Relaxed structures: I4/mmm In(101) on Fm-3m Rb2PtCl6(111)

13 cells of In(101) on 3 of Rb2PtCl6(111), with [35-3] along [1-21]; the film is strained by +1.0% and +0.4% in the plane and −1.1% along its normal. The learned potential PET-MAD placed the film on the substrate, for up to three pairs of terminations. DFT then relaxed up to 6 Å on each side of the interface, with the rest of the substrate held and the rest of the film rigid, and the same atoms of each slab alone.

The interface (Cl72In65Pt12Rb24), relaxed in r2SCAN+rVV10:
173
Lattice="0 12.0461 0 -10.4322 -6.0231 0 0 0 48" pbc="T T F"
Cl -8.774 -5.065 7.199
Cl -6.953 -1.909 7.197
Cl -8.608 0.957 7.199
Cl -5.296 0.958 7.199
Cl -1.654 0.957 7.199
Cl -10.431 4.114 7.197
Cl -3.476 4.114 7.197
Cl -5.131 6.98 7.199
Cl -1.819 6.981 7.199
Rb -10.427 -2.01 7.302
Rb -6.95 4.013 7.302
Rb -3.472 10.036 7.302
Pt -10.428 -6.021 8.54
Pt -6.951 0.002 8.54
Pt -3.474 6.025 8.54
Cl -10.431 -4.126 9.911
Cl -8.593 -0.95 9.908
Cl -5.311 -0.946 9.909
Cl -6.954 1.897 9.911
Cl -8.788 5.077 9.909
Cl -5.116 5.074 9.908
Cl -1.833 5.077 9.909
Cl -3.476 7.92 9.911
Cl -1.639 11.096 9.908
Rb -6.951 -4.013 10.008
Rb -10.429 2.01 10.008
Rb -3.474 2.01 10.008
Cl -8.604 -3.063 12.923
Cl -5.305 -3.063 12.923
Rb -6.955 0 12.85
Rb 0 0 12.85
Cl -3.477 0.103 12.923
Cl -8.783 2.96 12.923
Cl -5.127 2.96 12.923
Cl -1.828 2.96 12.923
Rb -3.477 6.023 12.85
Cl -6.955 6.126 12.923
Cl 0 6.126 12.923
Cl -1.65 8.983 12.923
Pt -6.955 -4.015 14.27
Pt -3.477 2.008 14.27
Pt 0 8.031 14.27
Cl -8.604 -4.968 15.617
Cl -6.955 -2.111 15.617
Cl -8.783 1.055 15.617
Cl -5.127 1.055 15.617
Cl -1.828 1.055 15.617
Cl -3.477 3.912 15.617
Cl -5.305 7.078 15.617
Cl -1.65 7.078 15.617
Cl 0 9.936 15.617
Rb -3.477 -2.008 15.69
Rb -6.955 4.015 15.69
Rb 0 4.015 15.69
Rb -6.955 -4.015 18.529
Rb -3.477 2.008 18.529
Rb 0 8.031 18.529
Cl -8.783 -1.055 18.602
Cl -5.127 -1.055 18.602
Cl -1.828 -1.055 18.602
Cl -6.955 2.111 18.602
Cl 0 2.111 18.602
Cl -8.604 4.968 18.602
Cl -5.305 4.968 18.602
Cl -1.65 4.968 18.602
Cl -3.477 8.134 18.602
Pt -3.477 -2.008 19.949
Pt -6.955 4.015 19.949
Pt 0 4.015 19.949
Cl -8.783 -2.96 21.295
Cl -5.127 -2.96 21.295
Cl -3.477 -0.103 21.295
Cl -8.604 3.063 21.295
Cl -5.305 3.063 21.295
Cl -1.65 3.063 21.295
Cl -6.955 5.92 21.295
Cl 0 5.92 21.295
Cl -1.828 9.086 21.295
Rb -6.955 0 21.368
Rb 0 0 21.368
Rb -3.477 6.023 21.368
Rb -0.015 4.016 24.147
Rb -3.476 10.028 24.141
Rb -6.97 4.015 24.153
Cl -8.784 -5.061 24.319
Cl -6.963 -1.903 24.315
Cl -5.335 0.946 24.318
Cl -1.662 0.941 24.293
Cl -8.666 0.959 24.302
Cl -3.501 4.107 24.317
Cl -5.13 6.972 24.317
Cl -1.82 6.966 24.321
Cl -10.422 4.119 24.354
Pt -6.984 -0.006 25.706
Pt -0.019 0.022 25.717
Pt -3.499 6.02 25.716
Rb -6.958 -4.014 26.729
Rb -3.494 2.002 26.715
Rb -0.021 8.024 26.765
Cl -8.653 -0.995 27.108
Cl -5.257 -0.989 27.143
Cl -1.734 -0.964 27.102
Cl -6.99 1.937 27.102
Cl -0.049 1.975 27.093
Cl -3.485 7.994 27.101
Cl -8.797 5.117 27.18
Cl -5.194 5.058 27.155
Cl -1.859 5.052 27.154
In -3.253 5.183 29.838
In -5.077 -1.096 29.941
In -1.842 -0.588 29.943
In -7.205 1.38 29.941
In -9.17 6.521 29.944
In -3.009 8.392 29.944
In -8.275 -1.694 29.971
In -6.484 4.509 29.956
In -0.774 2.928 30.088
In -3.958 2.023 30.415
In -9.75 3.381 30.38
In -0.279 6.363 30.368
In -6.149 7.767 30.405
In -9.402 -3.431 32.809
In -3.068 -1.635 32.821
In -4.654 4.048 32.813
In -3.84 7.179 32.835
In -6.267 -2.465 32.911
In -8.649 -0.176 32.859
In -5.443 0.662 32.893
In -2.144 1.563 32.898
In -7.755 2.972 32.856
In -1.476 4.8 32.891
In -10.268 5.328 32.886
In -7.155 6.178 32.911
In -0.705 8.124 32.941
In -7.682 -4.063 35.466
In -10.089 -1.746 35.466
In -6.879 -0.82 35.466
In -3.669 0.107 35.466
In -0.46 1.034 35.466
In -9.287 1.497 35.466
In -6.077 2.423 35.466
In -2.867 3.35 35.466
In -8.484 4.74 35.466
In -5.274 5.667 35.466
In -2.064 6.593 35.466
In -4.472 8.91 35.466
In -1.262 9.836 35.466
In -8.198 -2.199 38.062
In -4.989 -1.272 38.062
In -1.779 -0.346 38.062
In -7.396 1.044 38.062
In -4.186 1.971 38.062
In -0.976 2.897 38.062
In -9.803 3.361 38.062
In -6.594 4.287 38.062
In -3.384 5.214 38.062
In -0.174 6.141 38.062
In -9.001 6.604 38.062
In -5.791 7.531 38.062
In -2.581 8.457 38.062
In -9.519 -3.567 40.751
In -6.309 -2.641 40.751
In -3.099 -1.714 40.751
In -8.716 -0.324 40.751
In -5.506 0.602 40.751
In -2.296 1.529 40.751
In -7.914 2.919 40.751
In -4.704 3.846 40.751
In -1.494 4.772 40.751
In -10.321 5.236 40.751
In -7.111 6.162 40.751
In -3.902 7.089 40.751
In -0.692 8.015 40.751

The strained slab of I4/mmm In(101) alone (In65), relaxed in r2SCAN+rVV10:
65
Lattice="0 12.0461 0 -10.4322 -6.0231 0 0 0 24" pbc="T T F"
In -8.251 -2.031 6.744
In -5.039 -1.104 6.742
In -1.828 -0.185 6.743
In -7.449 1.208 6.745
In -4.237 2.137 6.743
In -1.029 3.059 6.743
In -9.86 3.518 6.744
In -6.65 4.45 6.744
In -3.444 5.38 6.747
In -0.235 6.301 6.743
In -9.053 6.767 6.744
In -5.848 7.698 6.746
In -2.64 8.62 6.745
In -9.505 -3.415 9.414
In -6.296 -2.482 9.415
In -3.085 -1.56 9.415
In -8.705 -0.169 9.415
In -5.491 0.758 9.415
In -2.281 1.68 9.415
In -7.901 3.072 9.416
In -4.69 3.998 9.416
In -1.482 4.925 9.415
In -10.306 5.386 9.415
In -7.097 6.316 9.416
In -3.89 7.244 9.417
In -0.681 8.167 9.416
In -7.682 -3.891 11.991
In -10.089 -1.574 11.991
In -6.879 -0.648 11.991
In -3.669 0.279 11.991
In -0.459 1.205 11.991
In -9.287 1.669 11.991
In -6.077 2.595 11.991
In -2.867 3.522 11.991
In -8.484 4.912 11.991
In -5.274 5.838 11.991
In -2.064 6.765 11.991
In -4.472 9.082 11.991
In -1.262 10.008 11.991
In -8.198 -2.027 14.587
In -4.988 -1.101 14.587
In -1.778 -0.174 14.587
In -7.396 1.216 14.587
In -4.186 2.143 14.587
In -0.976 3.069 14.587
In -9.803 3.532 14.587
In -6.593 4.459 14.587
In -3.383 5.386 14.587
In -0.173 6.312 14.587
In -9.001 6.776 14.587
In -5.791 7.702 14.587
In -2.581 8.629 14.587
In -9.519 -3.396 17.276
In -6.309 -2.469 17.276
In -3.099 -1.542 17.276
In -8.716 -0.152 17.276
In -5.506 0.774 17.276
In -2.296 1.701 17.276
In -7.914 3.091 17.276
In -4.704 4.017 17.276
In -1.494 4.944 17.276
In -10.321 5.407 17.276
In -7.111 6.334 17.276
In -3.901 7.261 17.276
In -0.691 8.187 17.276
